Relaxed crystal structures

Zr3In2N2 (P-3m1), relaxed in r2SCAN:
{"group": "P-3m1", "cell": {"a": 3.269, "c": 12.947}, "sites": [["Zr", "1a", 0, 0, 0], ["Zr", "2d", "1/3", "2/3", 0.201], ["In", "2c", 0, 0, 0.3907], ["N", "2d", "1/3", "2/3", 0.8985]]}

Bi2HgZr4N3 (P-3m1), relaxed in r2SCAN:
{"group": "P-3m1", "cell": {"a": 3.304, "c": 19.773}, "sites": [["N", "1a", 0, 0, 0], ["Zr", "2d", "1/3", "2/3", 0.0681], ["N", "2d", "1/3", "2/3", 0.8687], ["Zr", "2c", 0, 0, 0.1956], ["Bi", "2d", "1/3", "2/3", 0.3244], ["Hg", "1b", 0, 0, 0.5]]}

Pb2Zr4N3 (R-3m), relaxed in r2SCANh:
{"group": "R-3m", "cell": {"a": 3.292, "c": 50.974}, "sites": [["Zr", "6c", 0, 0, 0.3597], ["Zr", "6c", 0, 0, 0.075], ["Pb", "6c", 0, 0, 0.461], ["N", "3a", 0, 0, 0], ["N", "6c", 0, 0, 0.2824]]}
